Relaxed surfaces of NaPd3O4 (Pm-3n)

Miller indices refer to the conventional cell with roughly a = 5.7 Å. A slab's termination, or an adsorbate's site, needn't be the most stable one. Unless it was free, the lattice is the bulk crystal's, which may come from another functional.

A (100) slab with H added as an adsorbate (HNa4O16Pd12), relaxed in r2SCAN with the first 19 atoms held:
33
Lattice="5.6659 0 0 0 5.6659 0 0 0 24.7353" pbc="T T F"
Pd 2.833 1.408 6.151
Pd 2.833 4.257 6.151
Na 0 0 6.33
O 1.378 1.402 7.551
O 4.288 1.402 7.551
Pd 0 2.833 7.558
O 1.378 4.264 7.551
O 4.288 4.264 7.551
Pd 1.416 0 8.993
Pd 4.249 0 8.993
Na 2.833 2.833 8.993
O 1.416 1.416 10.409
O 4.249 1.416 10.409
Pd 0 2.833 10.409
O 1.416 4.249 10.409
O 4.249 4.249 10.409
Na 0 0 11.826
Pd 2.833 1.416 11.826
Pd 2.833 4.249 11.826
O 1.415 1.41 13.228
O 4.267 1.416 13.211
Pd 0.009 2.843 13.195
O 4.242 4.247 13.246
O 1.399 4.281 13.207
Pd 4.285 0.045 14.659
Pd 1.383 5.665 14.714
Na 2.861 2.838 14.797
O 1.348 4.174 15.902
O 1.399 1.426 15.964
O 4.315 1.446 15.985
Pd 0.031 2.773 15.955
O 4.252 4.25 16.06
H 4.278 4.709 16.91
